Relaxed structures: amorphous Si0.6Sr0.4O0.97N0.42 on GaN

The learned potential PET-MAD made the insulator by melting and quenching. DFT then relaxed each cell, the stacks only partly.

A periodic stack with two interfaces, and hydrogen caps where the channel is cut (Ga120H18N144O56Si31Sr21), relaxed in r2SCAN:
390
Lattice="9.5674 5.5237 0 -9.5674 5.5237 0 0 0 49.7936" pbc="T T T"
Ga 1.601 2.71 0.044
Ga -3.248 5.538 0.032
Ga -0.001 5.484 0.02
Ga 3.195 5.514 0.027
Ga 4.764 8.282 0.021
Ga 6.369 5.521 0.128
Ga 1.605 8.268 0.09
N -0.011 1.83 0.639
N -4.844 4.588 0.642
N -1.636 4.606 0.619
N 1.613 4.562 0.625
N 7.983 4.612 0.644
N -0.001 7.316 0.65
N -3.169 7.4 0.631
N -3.178 1.87 0.658
N 4.772 4.582 0.68
N -6.382 7.348 0.653
N 3.184 7.34 0.682
N 1.591 10.125 0.677
Ga -0.004 1.836 2.592
Ga -3.185 1.854 2.602
Ga -7.967 4.611 2.599
Ga -4.801 4.601 2.585
Ga -1.604 4.603 2.582
Ga 1.601 4.597 2.593
Ga 4.778 4.593 2.612
Ga -6.377 7.359 2.592
Ga -3.184 7.375 2.581
Ga -0.003 7.358 2.595
Ga 3.189 7.363 2.612
Ga -1.586 10.127 2.594
N 0 0 3.237
N -4.784 2.762 3.237
N -1.595 2.762 3.237
N 1.595 2.762 3.237
N 4.784 2.762 3.237
N -6.378 5.524 3.237
N -3.189 5.524 3.237
N 0 5.524 3.237
N 3.189 5.524 3.237
N 6.378 5.524 3.237
N -1.595 8.286 3.237
N 1.595 8.286 3.237
Ga 0 0 5.194
Ga -4.784 2.762 5.194
Ga -1.595 2.762 5.194
Ga 1.595 2.762 5.194
Ga 4.784 2.762 5.194
Ga -6.378 5.524 5.194
Ga -3.189 5.524 5.194
Ga 0 5.524 5.194
Ga 3.189 5.524 5.194
Ga 6.378 5.524 5.194
Ga -1.595 8.286 5.194
Ga 1.595 8.286 5.194
N -3.189 1.841 5.835
N 0 1.841 5.835
N 3.189 1.841 5.835
N -7.973 4.603 5.835
N -4.784 4.603 5.835
N -1.595 4.603 5.835
N 1.595 4.603 5.835
N 4.784 4.603 5.835
N 7.973 4.603 5.835
N -3.189 7.365 5.835
N 0 7.365 5.835
N 3.189 7.365 5.835
Ga -3.189 1.841 7.792
Ga 0 1.841 7.792
Ga 3.189 1.841 7.792
Ga -7.973 4.603 7.792
Ga -4.784 4.603 7.792
Ga -1.595 4.603 7.792
Ga 1.595 4.603 7.792
Ga 4.784 4.603 7.792
Ga 7.973 4.603 7.792
Ga -3.189 7.365 7.792
Ga 0 7.365 7.792
Ga 3.189 7.365 7.792
N 0 0 8.432
N -4.784 2.762 8.432
N -1.595 2.762 8.432
N 1.595 2.762 8.432
N 4.784 2.762 8.432
N -6.378 5.524 8.432
N -3.189 5.524 8.432
N 0 5.524 8.432
N 3.189 5.524 8.432
N 6.378 5.524 8.432
N -1.595 8.286 8.432
N 1.595 8.286 8.432
Ga 0 0 10.389
Ga -4.784 2.762 10.389
Ga -1.595 2.762 10.389
Ga 1.595 2.762 10.389
Ga 4.784 2.762 10.389
Ga -6.378 5.524 10.389
Ga -3.189 5.524 10.389
Ga 0 5.524 10.389
Ga 3.189 5.524 10.389
Ga 6.378 5.524 10.389
Ga -1.595 8.286 10.389
Ga 1.595 8.286 10.389
N -3.189 1.841 11.029
N 0 1.841 11.029
N 3.189 1.841 11.029
N -7.973 4.603 11.029
N -4.784 4.603 11.029
N -1.595 4.603 11.029
N 1.595 4.603 11.029
N 4.784 4.603 11.029
N 7.973 4.603 11.029
N -3.189 7.365 11.029
N 0 7.365 11.029
N 3.189 7.365 11.029
H -3.189 1.841 12.049
H 0 1.841 12.049
H 3.189 1.841 12.049
H -7.973 4.603 12.049
H -1.595 4.603 12.049
H 4.784 4.603 12.049
H -3.189 7.365 12.049
H 0 7.365 12.049
H 3.189 7.365 12.049
H -3.189 1.841 16.009
H 0 1.841 16.009
H 3.189 1.841 16.009
H -7.973 4.603 16.009
H -1.595 4.603 16.009
H 4.784 4.603 16.009
H -3.189 7.365 16.009
H 0 7.365 16.009
H 3.189 7.365 16.009
N -3.189 1.841 17.029
N 0 1.841 17.029
N 3.189 1.841 17.029
N -7.973 4.603 17.029
N -4.784 4.603 17.029
N -1.595 4.603 17.029
N 1.595 4.603 17.029
N 4.784 4.603 17.029
N 7.973 4.603 17.029
N -3.189 7.365 17.029
N 0 7.365 17.029
N 3.189 7.365 17.029
Ga 0 0 17.669
Ga -4.784 2.762 17.669
Ga -1.595 2.762 17.669
Ga 1.595 2.762 17.669
Ga 4.784 2.762 17.669
Ga -6.378 5.524 17.669
Ga -3.189 5.524 17.669
Ga 0 5.524 17.669
Ga 3.189 5.524 17.669
Ga 6.378 5.524 17.669
Ga -1.595 8.286 17.669
Ga 1.595 8.286 17.669
N 0 0 19.626
N -4.784 2.762 19.626
N -1.595 2.762 19.626
N 1.595 2.762 19.626
N 4.784 2.762 19.626
N -6.378 5.524 19.626
N -3.189 5.524 19.626
N 0 5.524 19.626
N 3.189 5.524 19.626
N 6.378 5.524 19.626
N -1.595 8.286 19.626
N 1.595 8.286 19.626
Ga -3.189 1.841 20.266
Ga 0 1.841 20.266
Ga 3.189 1.841 20.266
Ga -7.973 4.603 20.266
Ga -4.784 4.603 20.266
Ga -1.595 4.603 20.266
Ga 1.595 4.603 20.266
Ga 4.784 4.603 20.266
Ga 7.973 4.603 20.266
Ga -3.189 7.365 20.266
Ga 0 7.365 20.266
Ga 3.189 7.365 20.266
N -3.189 1.841 22.223
N 0 1.841 22.223
N 3.189 1.841 22.223
N -7.973 4.603 22.223
N -4.784 4.603 22.223
N -1.595 4.603 22.223
N 1.595 4.603 22.223
N 4.784 4.603 22.223
N 7.973 4.603 22.223
N -3.189 7.365 22.223
N 0 7.365 22.223
N 3.189 7.365 22.223
Ga 0 0 22.863
Ga -4.784 2.762 22.863
Ga -1.595 2.762 22.863
Ga 1.595 2.762 22.863
Ga 4.784 2.762 22.863
Ga -6.378 5.524 22.863
Ga -3.189 5.524 22.863
Ga 0 5.524 22.863
Ga 3.189 5.524 22.863
Ga 6.378 5.524 22.863
Ga -1.595 8.286 22.863
Ga 1.595 8.286 22.863
N 0 0 24.82
N -4.784 2.762 24.82
N -1.595 2.762 24.82
N 1.595 2.762 24.82
N 4.784 2.762 24.82
N -6.378 5.524 24.82
N -3.189 5.524 24.82
N 0 5.524 24.82
N 3.189 5.524 24.82
N 6.378 5.524 24.82
N -1.595 8.286 24.82
N 1.595 8.286 24.82
Ga -4.79 4.607 25.449
Ga 1.586 4.607 25.411
Ga 4.774 4.587 25.433
Ga -3.193 7.369 25.41
Ga -1.576 10.12 25.413
Ga -0.023 1.842 25.533
Ga -3.182 1.877 25.474
Ga -7.966 4.604 25.512
Ga -1.586 4.589 25.491
Ga -6.368 7.36 25.491
Ga 0.015 7.361 25.451
Ga 3.183 7.391 25.495
N 1.597 4.628 27.305
N -3.194 7.397 27.297
N -4.789 4.615 27.357
N -1.574 4.573 27.433
N 4.793 4.596 27.427
N 0.031 7.369 27.369
N -1.581 10.13 27.359
N -0.036 1.841 27.532
N -3.173 1.869 27.458
N -7.954 4.625 27.492
N -6.345 7.376 27.471
N 3.181 7.429 27.469
Ga 6.402 5.539 27.725
Ga -3.168 5.55 27.92
Ga 3.178 5.555 27.923
Ga -1.597 8.256 27.939
Ga 1.592 2.798 27.952
Ga -0.001 5.537 28.01
Ga -4.762 2.81 28.108
Ga -6.333 5.526 28.112
Ga -4.718 8.272 28.118
Ga -0.011 11.03 28.125
Ga 1.547 8.3 28.178
Ga -1.607 2.808 28.408
O 1.721 3.158 29.742
O 3.013 5.507 29.744
O 0.299 5.39 29.828
N -3.313 5.77 29.751
N -1.604 8.117 29.794
O -0.275 10.57 29.904
N -4.64 3.159 29.962
O -6.029 5.533 30.008
O -4.342 8.232 29.968
O 1.162 8.369 30.024
N -1.79 2.744 30.273
Si 1.699 4.699 30.314
Si -4.583 4.835 30.427
Si -2.987 7.312 30.383
Si -0.304 9.001 30.52
Si -3.284 2.875 31.054
Sr 3.067 2.119 31.399
Sr 3.374 7.153 31.553
Sr -1.031 0.861 31.91
O 1.809 4.717 31.894
N -3.87 4.463 31.994
Sr -0.749 4.979 32.121
N -2.739 7.081 32.119
O 6.017 7.22 32.129
N -0.715 9.206 32.16
Si -2.152 8.605 32.697
O 1.261 1.58 32.806
Si -3.817 5.896 33.055
O -5.292 6.558 33.067
O 2.31 8.011 33.388
O -0.839 2.967 33.551
O 6.426 3.828 33.636
Si 0.566 2.323 34.083
O 0.35 6.125 34.231
Sr -7.387 4.929 34.332
Sr -3.187 2.828 34.433
N -3.263 5.636 34.636
Si 1.559 7.332 34.611
O 1.514 3.594 34.723
Sr 4.406 2.955 34.815
O 0.417 1.149 35.157
O -5.252 3.881 35.35
Si 1.095 5.058 35.368
O 2.438 6.073 35.37
O 0.896 8.4 35.589
Si -4.546 5.301 35.797
Sr -1.391 7.04 35.998
N -5.864 6.471 36.08
O -3.381 8.373 36.41
O -3.212 1.921 36.597
N 0.167 5.128 36.724
Sr 0.934 1.107 37.395
N -4.078 5.24 37.491
Sr 4.193 8.148 37.56
Si -5.416 6.312 37.74
Si -2.314 1.837 37.938
O -1.161 3.054 37.9
Si -3.598 8.646 37.939
Si 0.031 4.203 38.095
N 8.197 5.953 38.229
O 5.601 4.68 38.401
O -4.844 7.745 38.527
O 1.342 3.334 38.557
O -6.659 5.791 38.643
O -2.124 8.754 38.743
Si 7.216 4.884 39.025
N -3.394 2.184 39.237
O -0.485 4.963 39.479
Sr 3.399 4.397 39.613
Sr -2.957 4.698 39.566
O 2.538 6.967 39.693
O 7.014 5.343 40.587
Sr 0.04 2.727 40.714
Si 6.133 6.85 40.694
Sr 0.058 6.886 40.812
Sr -6.762 5.447 40.974
Si 3.332 7.245 41.099
O 2.421 2.611 41.256
O -4.357 5.809 41.331
N 4.657 6.22 41.267
O -2.203 7.384 41.262
O 3.668 8.797 41.4
N -2.609 2.251 41.893
Si -3.6 7.11 41.919
O 4.907 2.929 41.959
O 2.151 6.734 42.231
Si 3.302 2.874 42.558
N -8.218 5.459 43.028
Sr -4.203 4.052 43.075
Sr 5.972 4.956 43.078
N 0.047 2.404 43.224
O 2.925 4.352 43.239
N 0.175 5.218 43.236
Si -1.696 2.07 43.258
Si 1.808 5.648 43.403
O -3.402 6.767 43.558
N -6.089 7.209 43.784
Si 0.246 0.796 43.942
Si -0.264 3.841 44.124
N 8.092 6.082 44.056
O -1.965 3.488 44.175
Si -7.045 5.773 44.214
Si -4.539 7.429 44.55
O -6.038 4.574 44.553
O 5.269 3.446 44.849
O 2.082 6.235 44.89
N 1.351 0.82 45.454
N 0.261 3.866 45.709
Sr -0.342 6.511 45.722
O 0.352 8.831 45.845
Sr 3.175 4.191 45.934
O 4.941 6.406 45.885
O -4.55 6.516 45.869
Sr 2.916 8.305 45.964
Sr 7.7 6.302 46.444
Si -8.028 6.324 47.148
Si 0.013 3.581 47.297
Si -4.912 6.535 47.435
Si 0.198 9.181 47.39
Si 4.811 6.416 47.473
O 1.303 2.49 47.84
N -6.489 5.846 47.785
N 0.242 10.897 47.842
O -1.303 2.792 47.902
O 0.135 5.053 48.017
O 3.462 5.602 47.975
O 4.681 7.962 47.996
O -4.952 8.096 47.957
O -1.179 8.501 47.974
O -3.693 5.691 48.077
O 6.132 5.684 48.109
O 1.496 8.4 48.063
Ga -6.428 5.507 49.714
Ga -1.598 2.767 49.774
Ga 4.777 2.769 49.788
Ga -1.566 8.291 49.771
Ga 0.011 11.035 49.764

A periodic stack with two interfaces, and hydrogen caps where the channel is cut (Ga120H18N144O56Si31Sr21), relaxed in r2SCAN:
390
Lattice="9.5674 5.5237 0 -9.5674 5.5237 0 0 0 48.7656" pbc="T T T"
Ga -0.044 0.024 -0.003
Ga 1.566 8.314 0.042
Ga 1.542 2.72 0.083
Ga 3.19 5.412 0.095
Ga -1.59 8.297 0.096
N -3.195 1.87 0.582
N -4.795 4.592 0.586
N 1.542 4.576 0.629
N -7.946 4.659 0.559
N -3.189 7.336 0.591
N 3.162 7.328 0.643
N -0.033 1.84 0.704
N 3.217 1.947 0.656
N -1.587 4.62 0.697
N 4.827 4.611 0.668
N -0.003 7.396 0.696
N -1.592 10.126 0.687
Ga -3.187 1.844 2.569
Ga -0.009 1.843 2.623
Ga 3.199 1.865 2.597
Ga -7.97 4.616 2.569
Ga -4.782 4.601 2.575
Ga -1.594 4.604 2.607
Ga 1.58 4.598 2.602
Ga 4.796 4.598 2.599
Ga 7.973 4.606 2.615
Ga -3.197 7.359 2.574
Ga -0.002 7.366 2.626
Ga 3.187 7.36 2.605
N 0 0 3.237
N -4.784 2.762 3.237
N -1.595 2.762 3.237
N 1.595 2.762 3.237
N 4.784 2.762 3.237
N -6.378 5.524 3.237
N -3.189 5.524 3.237
N 0 5.524 3.237
N 3.189 5.524 3.237
N 6.378 5.524 3.237
N -1.595 8.286 3.237
N 1.595 8.286 3.237
Ga 0 0 5.194
Ga -4.784 2.762 5.194
Ga -1.595 2.762 5.194
Ga 1.595 2.762 5.194
Ga 4.784 2.762 5.194
Ga -6.378 5.524 5.194
Ga -3.189 5.524 5.194
Ga 0 5.524 5.194
Ga 3.189 5.524 5.194
Ga 6.378 5.524 5.194
Ga -1.595 8.286 5.194
Ga 1.595 8.286 5.194
N -3.189 1.841 5.835
N 0 1.841 5.835
N 3.189 1.841 5.835
N -7.973 4.603 5.835
N -4.784 4.603 5.835
N -1.595 4.603 5.835
N 1.595 4.603 5.835
N 4.784 4.603 5.835
N 7.973 4.603 5.835
N -3.189 7.365 5.835
N 0 7.365 5.835
N 3.189 7.365 5.835
Ga -3.189 1.841 7.792
Ga 0 1.841 7.792
Ga 3.189 1.841 7.792
Ga -7.973 4.603 7.792
Ga -4.784 4.603 7.792
Ga -1.595 4.603 7.792
Ga 1.595 4.603 7.792
Ga 4.784 4.603 7.792
Ga 7.973 4.603 7.792
Ga -3.189 7.365 7.792
Ga 0 7.365 7.792
Ga 3.189 7.365 7.792
N 0 0 8.432
N -4.784 2.762 8.432
N -1.595 2.762 8.432
N 1.595 2.762 8.432
N 4.784 2.762 8.432
N -6.378 5.524 8.432
N -3.189 5.524 8.432
N 0 5.524 8.432
N 3.189 5.524 8.432
N 6.378 5.524 8.432
N -1.595 8.286 8.432
N 1.595 8.286 8.432
Ga 0 0 10.389
Ga -4.784 2.762 10.389
Ga -1.595 2.762 10.389
Ga 1.595 2.762 10.389
Ga 4.784 2.762 10.389
Ga -6.378 5.524 10.389
Ga -3.189 5.524 10.389
Ga 0 5.524 10.389
Ga 3.189 5.524 10.389
Ga 6.378 5.524 10.389
Ga -1.595 8.286 10.389
Ga 1.595 8.286 10.389
N -3.189 1.841 11.029
N 0 1.841 11.029
N 3.189 1.841 11.029
N -7.973 4.603 11.029
N -4.784 4.603 11.029
N -1.595 4.603 11.029
N 1.595 4.603 11.029
N 4.784 4.603 11.029
N 7.973 4.603 11.029
N -3.189 7.365 11.029
N 0 7.365 11.029
N 3.189 7.365 11.029
H -3.189 1.841 12.049
H 0 1.841 12.049
H 3.189 1.841 12.049
H -7.973 4.603 12.049
H -1.595 4.603 12.049
H 4.784 4.603 12.049
H -3.189 7.365 12.049
H 0 7.365 12.049
H 3.189 7.365 12.049
H -3.189 1.841 16.009
H 0 1.841 16.009
H 3.189 1.841 16.009
H -7.973 4.603 16.009
H -1.595 4.603 16.009
H 4.784 4.603 16.009
H -3.189 7.365 16.009
H 0 7.365 16.009
H 3.189 7.365 16.009
N -3.189 1.841 17.029
N 0 1.841 17.029
N 3.189 1.841 17.029
N -7.973 4.603 17.029
N -4.784 4.603 17.029
N -1.595 4.603 17.029
N 1.595 4.603 17.029
N 4.784 4.603 17.029
N 7.973 4.603 17.029
N -3.189 7.365 17.029
N 0 7.365 17.029
N 3.189 7.365 17.029
Ga 0 0 17.669
Ga -4.784 2.762 17.669
Ga -1.595 2.762 17.669
Ga 1.595 2.762 17.669
Ga 4.784 2.762 17.669
Ga -6.378 5.524 17.669
Ga -3.189 5.524 17.669
Ga 0 5.524 17.669
Ga 3.189 5.524 17.669
Ga 6.378 5.524 17.669
Ga -1.595 8.286 17.669
Ga 1.595 8.286 17.669
N 0 0 19.626
N -4.784 2.762 19.626
N -1.595 2.762 19.626
N 1.595 2.762 19.626
N 4.784 2.762 19.626
N -6.378 5.524 19.626
N -3.189 5.524 19.626
N 0 5.524 19.626
N 3.189 5.524 19.626
N 6.378 5.524 19.626
N -1.595 8.286 19.626
N 1.595 8.286 19.626
Ga -3.189 1.841 20.266
Ga 0 1.841 20.266
Ga 3.189 1.841 20.266
Ga -7.973 4.603 20.266
Ga -4.784 4.603 20.266
Ga -1.595 4.603 20.266
Ga 1.595 4.603 20.266
Ga 4.784 4.603 20.266
Ga 7.973 4.603 20.266
Ga -3.189 7.365 20.266
Ga 0 7.365 20.266
Ga 3.189 7.365 20.266
N -3.189 1.841 22.223
N 0 1.841 22.223
N 3.189 1.841 22.223
N -7.973 4.603 22.223
N -4.784 4.603 22.223
N -1.595 4.603 22.223
N 1.595 4.603 22.223
N 4.784 4.603 22.223
N 7.973 4.603 22.223
N -3.189 7.365 22.223
N 0 7.365 22.223
N 3.189 7.365 22.223
Ga 0 0 22.863
Ga -4.784 2.762 22.863
Ga -1.595 2.762 22.863
Ga 1.595 2.762 22.863
Ga 4.784 2.762 22.863
Ga -6.378 5.524 22.863
Ga -3.189 5.524 22.863
Ga 0 5.524 22.863
Ga 3.189 5.524 22.863
Ga 6.378 5.524 22.863
Ga -1.595 8.286 22.863
Ga 1.595 8.286 22.863
N 0 0 24.82
N -4.784 2.762 24.82
N -1.595 2.762 24.82
N 1.595 2.762 24.82
N 4.784 2.762 24.82
N -6.378 5.524 24.82
N -3.189 5.524 24.82
N 0 5.524 24.82
N 3.189 5.524 24.82
N 6.378 5.524 24.82
N -1.595 8.286 24.82
N 1.595 8.286 24.82
Ga 0.005 1.833 25.447
Ga -1.59 4.602 25.426
Ga 4.792 4.599 25.446
Ga -0.005 7.365 25.435
Ga 3.191 1.851 25.462
Ga -4.772 4.593 25.459
Ga 1.594 4.607 25.457
Ga 7.973 4.603 25.466
Ga -3.193 7.372 25.5
Ga 3.195 7.382 25.471
Ga 6.356 7.353 25.52
Ga 1.591 10.117 25.471
N -0.02 7.344 27.333
N 0.018 1.813 27.379
N -4.743 4.614 27.416
N -1.587 4.567 27.359
N 1.612 4.609 27.412
N 4.797 4.578 27.36
N 3.206 7.41 27.401
N -1.564 10.111 27.386
N 3.182 1.842 27.464
N 6.337 7.329 27.54
N -3.222 7.368 27.518
N 1.635 10.095 27.472
Ga -1.591 2.717 27.911
Ga -6.33 5.516 27.923
Ga 3.221 5.559 27.931
Ga -3.138 5.502 28.013
Ga 0.005 5.524 28.018
Ga 1.57 8.215 28.046
Ga 1.585 2.786 28.057
Ga 4.739 2.807 28.116
Ga 6.416 5.428 28.138
Ga -1.561 8.287 28.084
Ga 0.009 10.997 28.084
Ga -4.838 2.793 28.291
O 3.599 5.744 29.701
O 1.28 7.796 29.813
N 0.047 0.255 29.914
O 1.389 2.734 29.895
O -1.191 2.876 29.856
N 6.287 4.837 29.932
O -2.886 4.936 29.926
N -0.283 5.584 29.88
N -1.351 8.254 29.936
O 4.176 3.226 30.045
N -5.078 3.286 30.083
O -5.085 6.202 30.212
Si 0.135 1.879 30.386
Si -1.353 4.461 30.516
Si 4.686 4.856 30.516
Si -0.112 7.214 30.503
Si -4.446 4.704 30.686
Si -2.394 9.196 30.91
Si -4.967 7.583 31.246
Sr 2.888 7.341 31.526
Si -0.007 10.812 31.59
N -3.48 8.196 31.769
O -0.001 1.474 31.979
O 4.546 5.441 32.001
O -1.434 10.091 31.958
O -1.393 4.192 32.072
O 0.034 7.131 32.102
O -4.253 4.79 32.276
O 1.183 10.076 32.35
O -5.956 7.423 32.493
Sr -3.428 2.336 32.83
Sr -2.325 6.289 33.096
Sr -6.465 5.228 33.624
O 3.771 8.13 33.592
Sr 0.417 3.386 33.773
Sr 4.58 3.967 33.91
Sr 0.427 8.355 34.224
O -1.481 1.742 34.351
O 2.379 4.171 35.007
O 0.946 1.172 35.245
N -1.735 7.389 35.231
Si 4.058 8.012 35.234
Si -0.603 0.743 35.433
N -1.475 4.332 35.391
N -3.801 2.649 35.469
O -0.829 10.176 35.5
Si -2.146 2.773 35.632
N 0.677 6.267 35.719
O -6.292 3.853 35.798
N 5.984 4.076 35.784
Si -0.98 5.953 35.917
Si 2.166 5.482 36.027
N 3.464 6.6 35.96
Si -2.153 8.851 36.138
O -1.36 1.6 36.688
Sr 2.516 2.482 36.86
Sr -4.062 4.796 37.154
Sr 5.41 5.717 37.399
O -1.618 5.927 37.474
O 2.153 4.846 37.566
Sr 2.051 8.021 37.712
O -5.162 6.904 37.817
N -1.712 8.77 37.811
Si -1.577 7.24 38.525
O -2.664 3.331 38.623
O -5.362 3.248 38.742
O 1.427 2.017 38.932
Sr -0.058 4.435 38.94
Sr -0.2 0.191 39.199
Si -4.63 7.568 39.176
O 5.018 3.674 39.278
N -0.131 6.961 39.323
Si -3.95 2.991 39.543
N -3.022 6.834 39.586
O 1.164 9.284 39.712
N 5.545 7.003 40.307
Si 2.061 2.059 40.448
N -5.757 7.137 40.515
Si 0.607 7.926 40.476
O -3.997 4.342 40.615
Sr 3.566 5.236 40.841
Si -2.9 5.553 40.815
Sr -2.589 9.196 40.838
Sr -6.496 4.426 40.941
O 1.688 3.543 41.051
O -1.437 4.985 41.155
O 7.979 5.989 41.231
O 1.806 7.045 41.181
O 1.261 0.906 41.267
Si 6.557 6.738 41.623
O -0.426 8.397 41.703
O -3.527 6.391 42.129
Si -5.001 7.233 42.074
Sr -0.32 2.517 42.423
O 5.769 5.588 42.549
O -2.691 2.416 42.638
N 4.937 3.215 42.609
Sr -0.073 6.211 42.766
O -5.894 6.33 43.085
O 2.313 9.556 43.252
Si 5.587 4.357 43.619
Sr -0.064 9.975 43.647
Si -6.361 5.068 44.047
N -2.622 9.44 44.557
O -0.369 1.622 44.679
O -5.007 4.562 44.717
O -1.68 4.756 44.697
O 4.475 5.019 44.68
O -0.15 7.609 44.717
Sr -3.443 2.727 44.832
Sr -3.572 6.54 44.812
O -7.413 5.908 45.053
O 3.139 2.902 45.396
Si 4.016 4.169 45.987
Si 2.602 1.533 46.084
Si 6.821 3.974 46.222
Si -0.284 1.742 46.254
Si -1.479 4.668 46.292
Si -0.066 7.375 46.27
Si 2.969 7.047 46.749
N 5.293 3.275 46.787
O 1.307 2.202 46.911
N -1.291 3.012 46.869
O -2.948 5.172 46.922
N 3.159 5.386 46.896
O 6.73 5.443 46.935
N -0.331 5.803 46.897
N 1.51 7.856 46.908
O 4.312 7.916 46.899
O -1.422 8.445 46.917
O -0.271 0.285 46.973
O -5.932 6.336 47.083
Ga -4.707 8.323 48.626
Ga -3.165 5.483 48.731
Ga 6.406 5.541 48.742
Ga -1.58 2.811 48.752
Ga -6.324 5.628 48.757
Ga -0.026 5.563 48.757
Ga 4.75 8.266 48.753
